Relaxed structures from a DFT study of these cases:
- methoxo(methyl)bis(methylcyclopentadienyl)hafnium adsorbed on amorphous Al2O3 with 7.2 OH per nm²
- the reaction O-H* + Hf(MeCp)2Me(OMe) → O-Hf(MeCp)2(OMe)* + CH4 (Hf(MeCp)2Me(OMe) = methoxo(methyl)bis(methylcyclopentadienyl)hafnium) on amorphous Al2O3 with 7.2 OH per nm²
- the reaction O-H* + Hf(MeCp)2Me(OMe) → O-Hf(MeCp)2Me* + MeOH (Hf(MeCp)2Me(OMe) = methoxo(methyl)bis(methylcyclopentadienyl)hafnium) on amorphous Al2O3 with 7.2 OH per nm²
- the reaction Hf(MeCp)2Me(OMe) → Hf(MeCp)2(OMe)* + Me* (Hf(MeCp)2Me(OMe) = methoxo(methyl)bis(methylcyclopentadienyl)hafnium) on amorphous Al2O3 with 7.2 OH per nm²

They can include metastable forms and reference structures, such as a clean host or a free molecule. Learned potentials proposed many of the starting structures, and made any amorphous part.

A slab (Al72C14H48HfO123), relaxed in r2SCAN+rVV10 with the first 104 atoms held:
258
Lattice="14.9465 0 0 -0.4733 14.8365 0 0 0 35" pbc="T T F"
H 10.179 3.767 6
H 2.469 11.185 6
H 1.038 0.044 6.198
H 8.275 7.462 6.198
H 3.041 3.541 6.731
H 10.277 10.959 6.731
O 0.355 0.411 6.761
O 10.582 3.503 6.828
O 7.592 7.829 6.761
O 2.872 10.921 6.828
H 12.92 3.476 7.071
H 5.21 10.894 7.071
O 3.419 3.941 7.52
O 10.655 11.36 7.52
H 5.532 0.909 7.611
H 12.769 8.327 7.611
O 12.959 4.206 7.703
H 6.51 6.627 7.696
O 5.249 11.624 7.703
H 13.746 14.045 7.696
O 0.908 3.279 7.923
O 9.609 5.759 7.856
O 8.144 10.697 7.923
O 1.899 13.177 7.856
O 2.869 1.349 8.008
O 5.553 1.782 8.013
O 10.106 8.767 8.008
O 12.79 9.2 8.013
O 9.796 0.95 8.106
Al 0.861 1.464 8.097
Al 9.611 2.621 8.104
O 7.967 3.343 8.13
Al 11.228 4.802 8.081
O 2.086 8.368 8.106
Al 8.097 8.882 8.097
Al 1.901 10.039 8.104
O 0.257 10.761 8.13
Al 3.518 12.22 8.081
O 6.422 5.827 8.281
O 13.659 13.245 8.281
Al 8.092 5.105 8.485
Al 0.382 12.523 8.485
Al 4.02 2.601 8.626
O 11.853 6.381 8.639
Al 11.257 10.019 8.626
O 4.143 13.8 8.639
O 14.058 1.818 8.656
O 6.348 9.236 8.656
Al 2.06 4.405 8.78
Al 10.14 7.227 8.85
Al 9.296 11.824 8.78
Al 2.43 14.646 8.85
Al 14.329 3.702 8.858
Al 6.62 11.12 8.858
O 3.364 5.818 9.201
O 10.6 13.236 9.201
Al 6.812 2.434 9.336
O 10.482 3.667 9.326
Al 14.048 9.853 9.336
O 2.772 11.086 9.326
Al 10.332 0.011 9.432
O 1.192 0.202 9.424
Al 2.622 7.429 9.432
O 8.428 7.62 9.424
O 5.396 3.583 9.509
O 0.506 5.039 9.528
Al 5.085 5.312 9.5
O 12.633 11.001 9.509
O 7.743 12.458 9.528
Al 12.322 12.73 9.5
O 2.82 3.28 9.972
O 10.057 10.698 9.972
Al 12.64 7.015 10.114
Al 4.93 14.433 10.114
O 6.635 0.832 10.174
Al 13.199 1.684 10.16
O 8.344 5.219 10.245
O 13.872 8.251 10.174
Al 5.489 9.102 10.16
O 0.634 12.638 10.245
O 11.574 0.961 10.329
O 3.864 8.38 10.329
O 13.266 3.426 10.36
O 5.556 10.844 10.36
O 3.74 0.205 10.503
O 10.977 7.623 10.503
O 8.234 2.634 10.619
O 0.524 10.052 10.619
Al 7.493 6.852 10.739
O 1.411 7.275 10.674
Al -0.216 14.27 10.739
O 8.648 14.694 10.674
Al 9.451 3.925 10.782
Al 1.741 11.344 10.782
O 5.783 6.028 10.955
O 13.02 13.446 10.955
O 13.334 5.786 11.122
O 5.624 13.205 11.122
Al 0.322 5.853 11.183
Al 7.559 13.271 11.183
O 14.385 0.993 11.252
O 6.675 8.411 11.252
Al 7.978 1.094 11.604
Al 0.268 8.512 11.604
Al 2.666 3.555 11.642
Al 9.887 10.963 11.644
Al 12.512 4.33 11.699
Al 4.808 11.747 11.69
O 3.03 11.875 11.908
O 10.709 4.461 11.951
Al 2.949 0.412 12.087
Al 11.049 0.912 12.085
Al 10.169 7.819 12.086
Al 3.335 8.337 12.084
O 1.125 4.366 12.194
O 8.613 6.926 12.213
O 8.352 11.79 12.192
O 0.894 14.417 12.222
O 4.005 4.342 12.502
O 11.216 11.757 12.511
O 9.551 1.696 12.568
O 2.857 2.103 12.581
O 0.149 6.915 12.624
O 1.833 9.113 12.574
O 10.045 9.506 12.575
O 7.379 14.338 12.621
O 12.362 2.028 12.674
Al 5.183 5.752 12.688
O 4.65 9.459 12.66
Al 12.419 13.161 12.696
O 6.638 1.693 12.776
O 13.849 9.097 12.764
Al 13.959 1.23 12.892
Al 6.241 8.656 12.897
O 3.724 6.92 13.068
O 10.964 14.333 13.073
O 11.361 7.158 13.182
O 3.684 14.589 13.16
O 6.64 4.769 13.332
O 13.806 12.168 13.377
O 12.706 4.524 13.511
O 6.23 7.067 13.535
O 4.986 11.953 13.507
O 13.486 14.487 13.546
Al 7.816 6.288 13.717
Al 0.133 13.715 13.73
Al 5.414 0.784 13.777
Al 6.645 3.11 13.838
Al 10.844 4.878 13.805
Al 12.644 8.179 13.781
Al 13.848 10.502 13.842
Al 3.119 12.309 13.772
Al 0.68 3.83 13.875
Al 7.908 11.259 13.872
O 14.489 2.492 13.961
Al 3.663 3.416 14.037
O 6.768 9.927 13.96
O 1.364 12.46 13.976
Al 10.894 10.845 14.051
Al 9.482 2.058 14.31
O 9.115 5.167 14.34
Al 0.341 6.87 14.329
Al 1.769 9.467 14.318
Al 7.557 14.294 14.326
Al 4.833 10.212 14.441
H 0.972 11.615 14.369
O 5.06 2.449 14.506
Al 12.55 2.777 14.457
O 10.796 3.18 14.532
O 12.266 9.839 14.504
O 3.08 10.597 14.529
H 8.697 4.258 14.659
O 8.078 2.933 14.801
O 2.045 3.087 14.773
O 0.11 5.192 14.809
O 0.334 10.299 14.809
O 9.277 10.535 14.789
O 7.331 12.62 14.807
O 9.477 0.333 14.878
O 3.921 5.068 14.914
Al 3.503 6.976 14.943
O 13.621 7.201 14.916
O 8.557 7.456 14.937
O 1.788 7.744 14.888
O 11.156 12.496 14.935
Al 10.716 14.388 14.936
O 5.894 14.628 14.926
Al 13.168 5.421 15.099
Al 5.429 12.849 15.082
O 0.902 14.732 15.066
O 12.282 1.084 15.192
O 4.594 8.523 15.171
O 3.636 13.15 15.339
O 11.394 5.744 15.353
Al 1.539 1.58 15.613
Al 8.765 9.053 15.656
O 13.119 3.77 15.941
H 3.967 5.011 15.885
Al 9.868 6.512 15.868
O 5.393 11.205 15.93
H 11.168 12.433 15.906
H 4.973 8.39 16.049
H 12.467 1.026 16.139
Al 2.271 13.905 16.203
O 3.083 0.946 16.325
H 13.935 3.386 16.324
H 6.197 10.818 16.334
H 0.598 11.993 16.273
O 10.271 8.295 16.358
O 3.614 6.665 16.696
O 10.749 14.119 16.713
O 0.365 2.148 16.767
O 7.568 9.595 16.797
O 1.097 12.634 16.79
H 3.728 1.386 16.878
H 10.927 8.617 16.976
H 3.26 10.435 17.067
H 14.56 10.452 17.236
H 10.051 14.516 17.234
O 9.171 5.853 17.29
H 3.186 7.252 17.321
H 0.002 1.525 17.399
H 9.32 4.941 17.531
H 13.782 14.279 17.484
H 7.393 9.036 17.556
H 13.562 11.756 17.871
O 2.752 13.695 17.99
H 1.14 9.128 18.095
C 2.962 10.401 18.106
C 14.354 11.045 18.133
H 4.528 14.754 18.066
H 5.046 12.385 18.228
H 12.499 13.705 18.523
C 13.396 14.321 18.509
C 1.847 9.726 18.646
H 13.547 0.511 18.718
C 3.64 14.542 18.675
H 3.644 0.661 18.945
H 13.94 10.356 18.877
H 5.749 10.949 18.944
Hf 1.3 12.164 18.876
C 4.978 11.713 19.081
C 3.639 11.063 19.167
H 1.558 0.511 19.265
C 14.408 13.87 19.511
H 3.984 14.078 19.6
C 0.699 14.479 19.779
C 1.786 10.015 20.029
H 5.219 12.261 19.992
C 2.898 10.836 20.345
H 13.448 12.092 20.438
C 14.29 12.764 20.398
H 1.035 9.661 20.718
C 1.362 13.75 20.799
C 0.496 12.704 21.2
H 2.315 13.992 21.243
H 3.159 11.208 21.325
H 0.691 11.981 21.977

A slab (Al72C14H48HfO123), relaxed in r2SCAN+rVV10 with the first 104 atoms held:
258
Lattice="14.9465 0 0 -0.4733 14.8365 0 0 0 35" pbc="T T F"
H 10.179 3.767 6
H 2.469 11.185 6
H 1.038 0.044 6.198
H 8.275 7.462 6.198
H 3.041 3.541 6.731
H 10.277 10.959 6.731
O 0.355 0.411 6.761
O 10.582 3.503 6.828
O 7.592 7.829 6.761
O 2.872 10.921 6.828
H 12.92 3.476 7.071
H 5.21 10.894 7.071
O 3.419 3.941 7.52
O 10.655 11.36 7.52
H 5.532 0.909 7.611
H 12.769 8.327 7.611
O 12.959 4.206 7.703
H 6.51 6.627 7.696
O 5.249 11.624 7.703
H 13.746 14.045 7.696
O 0.908 3.279 7.923
O 9.609 5.759 7.856
O 8.144 10.697 7.923
O 1.899 13.177 7.856
O 2.869 1.349 8.008
O 5.553 1.782 8.013
O 10.106 8.767 8.008
O 12.79 9.2 8.013
O 9.796 0.95 8.106
Al 0.861 1.464 8.097
Al 9.611 2.621 8.104
O 7.967 3.343 8.13
Al 11.228 4.802 8.081
O 2.086 8.368 8.106
Al 8.097 8.882 8.097
Al 1.901 10.039 8.104
O 0.257 10.761 8.13
Al 3.518 12.22 8.081
O 6.422 5.827 8.281
O 13.659 13.245 8.281
Al 8.092 5.105 8.485
Al 0.382 12.523 8.485
Al 4.02 2.601 8.626
O 11.853 6.381 8.639
Al 11.257 10.019 8.626
O 4.143 13.8 8.639
O 14.058 1.818 8.656
O 6.348 9.236 8.656
Al 2.06 4.405 8.78
Al 10.14 7.227 8.85
Al 9.296 11.824 8.78
Al 2.43 14.646 8.85
Al 14.329 3.702 8.858
Al 6.62 11.12 8.858
O 3.364 5.818 9.201
O 10.6 13.236 9.201
Al 6.812 2.434 9.336
O 10.482 3.667 9.326
Al 14.048 9.853 9.336
O 2.772 11.086 9.326
Al 10.332 0.011 9.432
O 1.192 0.202 9.424
Al 2.622 7.429 9.432
O 8.428 7.62 9.424
O 5.396 3.583 9.509
O 0.506 5.039 9.528
Al 5.085 5.312 9.5
O 12.633 11.001 9.509
O 7.743 12.458 9.528
Al 12.322 12.73 9.5
O 2.82 3.28 9.972
O 10.057 10.698 9.972
Al 12.64 7.015 10.114
Al 4.93 14.433 10.114
O 6.635 0.832 10.174
Al 13.199 1.684 10.16
O 8.344 5.219 10.245
O 13.872 8.251 10.174
Al 5.489 9.102 10.16
O 0.634 12.638 10.245
O 11.574 0.961 10.329
O 3.864 8.38 10.329
O 13.266 3.426 10.36
O 5.556 10.844 10.36
O 3.74 0.205 10.503
O 10.977 7.623 10.503
O 8.234 2.634 10.619
O 0.524 10.052 10.619
Al 7.493 6.852 10.739
O 1.411 7.275 10.674
Al -0.216 14.27 10.739
O 8.648 14.694 10.674
Al 9.451 3.925 10.782
Al 1.741 11.344 10.782
O 5.783 6.028 10.955
O 13.02 13.446 10.955
O 13.334 5.786 11.122
O 5.624 13.205 11.122
Al 0.322 5.853 11.183
Al 7.559 13.271 11.183
O 14.385 0.993 11.252
O 6.675 8.411 11.252
Al 7.978 1.094 11.604
Al 0.268 8.512 11.604
Al 2.656 3.555 11.64
Al 9.9 10.972 11.644
Al 12.514 4.327 11.7
Al 4.802 11.746 11.704
O 10.709 4.466 11.95
O 2.999 11.887 11.95
Al 2.938 0.414 12.087
Al 11.052 0.918 12.084
Al 10.176 7.829 12.086
Al 3.337 8.347 12.08
O 1.127 4.374 12.203
O 8.617 6.937 12.221
O 8.363 11.794 12.195
O 0.909 14.356 12.208
O 4.002 4.34 12.488
O 11.24 11.758 12.509
O 9.553 1.703 12.566
O 2.817 2.103 12.577
O 0.143 6.921 12.62
O 1.838 9.126 12.566
O 10.056 9.516 12.577
O 7.383 14.337 12.618
O 12.361 2.043 12.665
Al 5.176 5.754 12.693
O 4.651 9.475 12.658
Al 12.427 13.171 12.691
O 6.638 1.694 12.755
O 13.869 9.115 12.769
Al 13.96 1.245 12.898
Al 6.239 8.662 12.897
O 3.719 6.929 13.056
O 10.965 14.338 13.068
O 11.372 7.186 13.185
O 3.669 14.603 13.172
O 6.649 4.773 13.321
O 13.876 12.191 13.332
O 12.703 4.537 13.51
O 6.227 7.071 13.532
O 4.994 11.96 13.518
O 13.475 14.493 13.538
Al 7.81 6.29 13.715
Al 0.121 13.727 13.719
Al 5.425 0.783 13.767
Al 6.649 3.11 13.81
Al 10.849 4.877 13.802
Al 12.66 8.202 13.781
Al 13.882 10.53 13.835
Al 3.131 12.308 13.808
Al 0.697 3.829 13.889
Al 7.917 11.261 13.874
O 14.477 2.521 13.958
Al 3.673 3.438 14.034
O 6.779 9.926 13.964
Al 10.907 10.852 14.052
Al 9.488 2.06 14.307
O 9.118 5.171 14.333
Al 0.345 6.877 14.324
Al 1.773 9.483 14.31
O 1.399 12.586 14.326
Al 7.578 14.293 14.319
O 5.063 2.451 14.473
Al 12.557 2.793 14.459
O 10.798 3.186 14.533
O 12.295 9.866 14.505
Al 4.84 10.223 14.457
O 3.084 10.609 14.531
H 0.982 11.682 14.64
H 8.708 4.274 14.658
O 8.07 2.918 14.796
O 2.075 3.108 14.81
O 0.118 5.201 14.809
O 0.364 10.347 14.803
O 9.289 10.534 14.789
O 7.348 12.622 14.813
O 1.365 0.062 14.921
O 9.493 0.337 14.873
O 3.994 5.105 14.877
Al 3.501 6.982 14.932
O 13.628 7.214 14.916
O 1.786 7.759 14.872
O 11.184 12.501 14.923
Al 10.733 14.4 14.939
O 5.92 14.644 14.905
O 8.533 7.439 14.975
Al 13.174 5.433 15.091
Al 5.453 12.864 15.116
O 12.298 1.1 15.181
O 4.597 8.526 15.164
O 11.398 5.756 15.345
O 3.678 13.189 15.347
Al 1.575 1.629 15.718
Al 8.758 9.057 15.657
H 4.146 5.006 15.837
O 13.113 3.793 15.945
Al 9.872 6.512 15.863
O 5.397 11.208 15.943
H 11.202 12.453 15.896
Al 2.16 13.949 15.901
H 12.583 1.002 16.098
H 4.938 8.398 16.057
H 13.92 3.397 16.34
H 6.201 10.821 16.348
O 10.268 8.296 16.354
O 2.997 0.839 16.521
H 4.299 2.979 16.687
H 6.855 3.819 16.677
O 3.572 6.688 16.686
O 10.79 14.105 16.701
H 7.615 1.325 16.804
O 0.32 2.197 16.783
O 7.579 9.623 16.8
H 10.939 8.628 16.95
O 9.249 5.741 17.279
H 3.073 7.25 17.277
H 1.427 12.23 17.329
O 1.452 13.184 17.27
H 10.165 14.556 17.27
H 3.474 1.011 17.38
C 4.756 3.61 17.433
C 6.113 4.023 17.436
H 6.758 13.175 17.506
H 5.163 13.988 17.488
H 0.147 1.698 17.583
H 9.792 5.02 17.6
H 7.395 9.096 17.579
C 7.672 1.221 17.877
C 6.035 13.743 18.103
H 2.099 4.618 18.442
H 8.785 3.053 18.479
C 7.157 0.139 18.642
C 4.14 4.054 18.63
H 2.337 2.897 18.727
C 6.348 4.7 18.651
O 4.286 1.082 18.82
C 8.303 2.131 18.767
H 7.291 5.14 18.941
H 5.693 13.084 18.9
C 2.705 3.89 18.99
H 2.813 14.119 19.033
Hf 5.85 2.284 19.186
C 5.137 4.711 19.384
C 3.803 0.028 19.644
C 7.41 0.427 19.998
C 8.119 1.657 20.079
H 2.543 4.045 20.058
H 4.142 14.38 20.196
H 3.097 0.432 20.377
H 4.99 5.151 20.359
H 6.643 14.649 20.836
H 8.447 2.137 20.988
C 5.425 2.504 21.38
H 4.394 2.845 21.526
H 5.533 1.548 21.902
H 6.07 3.222 21.898

A slab (Al72C14H48HfO123), relaxed in r2SCAN+rVV10 with the first 104 atoms held:
258
Lattice="14.9465 0 0 -0.4733 14.8365 0 0 0 35" pbc="T T F"
H 10.179 3.767 6
H 2.469 11.185 6
H 1.038 0.044 6.198
H 8.275 7.462 6.198
H 3.041 3.541 6.731
H 10.277 10.959 6.731
O 0.355 0.411 6.761
O 10.582 3.503 6.828
O 7.592 7.829 6.761
O 2.872 10.921 6.828
H 12.92 3.476 7.071
H 5.21 10.894 7.071
O 3.419 3.941 7.52
O 10.655 11.36 7.52
H 5.532 0.909 7.611
H 12.769 8.327 7.611
O 12.959 4.206 7.703
H 6.51 6.627 7.696
O 5.249 11.624 7.703
H 13.746 14.045 7.696
O 0.908 3.279 7.923
O 9.609 5.759 7.856
O 8.144 10.697 7.923
O 1.899 13.177 7.856
O 2.869 1.349 8.008
O 5.553 1.782 8.013
O 10.106 8.767 8.008
O 12.79 9.2 8.013
O 9.796 0.95 8.106
Al 0.861 1.464 8.097
Al 9.611 2.621 8.104
O 7.967 3.343 8.13
Al 11.228 4.802 8.081
O 2.086 8.368 8.106
Al 8.097 8.882 8.097
Al 1.901 10.039 8.104
O 0.257 10.761 8.13
Al 3.518 12.22 8.081
O 6.422 5.827 8.281
O 13.659 13.245 8.281
Al 8.092 5.105 8.485
Al 0.382 12.523 8.485
Al 4.02 2.601 8.626
O 11.853 6.381 8.639
Al 11.257 10.019 8.626
O 4.143 13.8 8.639
O 14.058 1.818 8.656
O 6.348 9.236 8.656
Al 2.06 4.405 8.78
Al 10.14 7.227 8.85
Al 9.296 11.824 8.78
Al 2.43 14.646 8.85
Al 14.329 3.702 8.858
Al 6.62 11.12 8.858
O 3.364 5.818 9.201
O 10.6 13.236 9.201
Al 6.812 2.434 9.336
O 10.482 3.667 9.326
Al 14.048 9.853 9.336
O 2.772 11.086 9.326
Al 10.332 0.011 9.432
O 1.192 0.202 9.424
Al 2.622 7.429 9.432
O 8.428 7.62 9.424
O 5.396 3.583 9.509
O 0.506 5.039 9.528
Al 5.085 5.312 9.5
O 12.633 11.001 9.509
O 7.743 12.458 9.528
Al 12.322 12.73 9.5
O 2.82 3.28 9.972
O 10.057 10.698 9.972
Al 12.64 7.015 10.114
Al 4.93 14.433 10.114
O 6.635 0.832 10.174
Al 13.199 1.684 10.16
O 8.344 5.219 10.245
O 13.872 8.251 10.174
Al 5.489 9.102 10.16
O 0.634 12.638 10.245
O 11.574 0.961 10.329
O 3.864 8.38 10.329
O 13.266 3.426 10.36
O 5.556 10.844 10.36
O 3.74 0.205 10.503
O 10.977 7.623 10.503
O 8.234 2.634 10.619
O 0.524 10.052 10.619
Al 7.493 6.852 10.739
O 1.411 7.275 10.674
Al -0.216 14.27 10.739
O 8.648 14.694 10.674
Al 9.451 3.925 10.782
Al 1.741 11.344 10.782
O 5.783 6.028 10.955
O 13.02 13.446 10.955
O 13.334 5.786 11.122
O 5.624 13.205 11.122
Al 0.322 5.853 11.183
Al 7.559 13.271 11.183
O 14.385 0.993 11.252
O 6.675 8.411 11.252
Al 7.978 1.094 11.604
Al 0.268 8.512 11.604
Al 2.668 3.558 11.642
Al 9.888 10.965 11.642
Al 12.512 4.328 11.697
Al 4.796 11.752 11.694
O 10.708 4.465 11.948
O 3.009 11.884 11.926
Al 2.956 0.417 12.09
Al 11.059 0.918 12.086
Al 10.166 7.819 12.083
Al 3.334 8.335 12.082
O 1.128 4.375 12.19
O 8.611 6.927 12.213
O 8.351 11.789 12.191
O 0.912 14.393 12.22
O 4.008 4.345 12.503
O 11.214 11.762 12.509
O 9.557 1.692 12.571
O 2.846 2.108 12.581
O 0.148 6.917 12.623
O 1.833 9.111 12.569
O 10.049 9.506 12.572
O 7.382 14.339 12.626
O 12.372 2.046 12.663
Al 5.186 5.755 12.687
O 13.823 9.086 12.737
O 4.647 9.46 12.658
Al 12.432 13.159 12.695
O 6.652 1.705 12.774
Al 13.961 1.23 12.9
Al 6.24 8.66 12.896
O 3.727 6.92 13.065
O 10.993 14.347 13.076
O 3.706 14.613 13.149
O 11.349 7.146 13.183
O 6.646 4.774 13.333
O 13.813 12.16 13.351
O 12.708 4.535 13.507
O 6.229 7.072 13.535
O 4.971 11.957 13.51
O 13.515 14.486 13.565
Al 7.814 6.292 13.717
Al 0.167 13.726 13.744
Al 5.435 0.794 13.77
Al 6.655 3.116 13.841
Al 10.846 4.899 13.798
Al 12.634 8.177 13.774
Al 13.844 10.494 13.807
Al 3.086 12.3 13.796
Al 0.686 3.845 13.869
Al 7.907 11.261 13.871
O 14.51 2.494 13.962
Al 3.673 3.423 14.039
O 6.759 9.935 13.961
Al 10.891 10.845 14.046
O 1.341 12.453 14.111
Al 9.49 2.058 14.311
O 9.115 5.175 14.347
Al 0.337 6.876 14.328
Al 1.764 9.456 14.314
Al 7.575 14.293 14.333
Al 12.549 2.801 14.448
Al 4.833 10.218 14.437
O 5.068 2.453 14.502
O 10.796 3.191 14.519
O 12.264 9.839 14.495
O 3.076 10.591 14.517
H 0.933 11.601 14.485
H 8.705 4.263 14.662
O 8.086 2.932 14.806
O 2.055 3.111 14.773
O 0.109 5.199 14.81
O 0.309 10.25 14.785
O 9.275 10.531 14.785
O 7.327 12.619 14.805
O 9.505 0.329 14.888
O 3.946 5.079 14.918
Al 3.505 6.979 14.938
O 13.616 7.207 14.911
O 8.554 7.462 14.935
O 1.792 7.734 14.879
O 11.146 12.493 14.929
Al 10.752 14.401 14.945
O 5.905 14.636 14.926
O 0.989 14.779 15.032
Al 13.165 5.43 15.1
Al 5.42 12.863 15.068
O 12.311 1.11 15.171
O 4.592 8.528 15.172
O 3.617 13.18 15.325
O 11.391 5.753 15.355
Al 1.499 1.618 15.606
Al 8.758 9.055 15.66
O 13.107 3.788 15.933
H 3.984 5.02 15.889
Al 9.859 6.509 15.867
O 5.377 11.227 15.939
H 11.161 12.436 15.901
H 12.691 1.001 16.051
H 4.899 8.423 16.082
H 14.508 12.29 16.188
H 13.916 3.373 16.309
H 6.195 10.848 16.324
Al 2.344 14.017 16.28
O 10.258 8.292 16.373
O 2.976 1.04 16.505
O 0.207 2.137 16.664
O 3.589 6.695 16.704
H 3.088 10.502 16.72
H 14.207 13.954 16.733
O 10.879 14.1 16.711
O 7.567 9.616 16.794
H 10.868 8.589 17.046
C -0.284 12.999 17.01
H 3.539 1.442 17.166
H 0.451 10.579 17.156
O 9.167 5.853 17.295
H 3.019 7.23 17.259
O 1.093 13.157 17.303
H 10.337 14.613 17.309
H 9.291 4.931 17.515
H 0.256 1.921 17.595
H 7.372 9.068 17.556
C 2.597 10.296 17.657
C 1.199 10.361 17.899
H 14.138 12.606 17.882
O 3.243 13.733 17.904
H 4.197 13.708 17.986
H 5.304 10.021 18.315
H 1.564 0.928 18.747
H 4.723 8.4 18.716
H 14.902 0.175 18.76
C 3.236 9.901 18.858
C 4.654 9.461 18.985
H 5.074 12.069 19.024
Hf 2.222 12.283 19.152
C 0.979 10.075 19.255
C 0.786 0.503 19.385
H 0.021 10.06 19.753
C 2.239 9.821 19.857
C 4.408 12.342 19.853
H 0.421 1.296 20.045
H 5.03 9.57 20.002
H 14.176 12.698 20.153
H 4.667 13.362 20.159
C 0.863 14.213 20.186
C 0.216 12.985 20.484
H 4.675 11.689 20.689
H 3.332 0.139 20.768
C 2.106 14.205 20.842
H 2.414 9.559 20.891
C 1.043 12.259 21.378
C 2.218 13.002 21.582
H 0.817 11.3 21.814
H 3.06 12.71 22.188
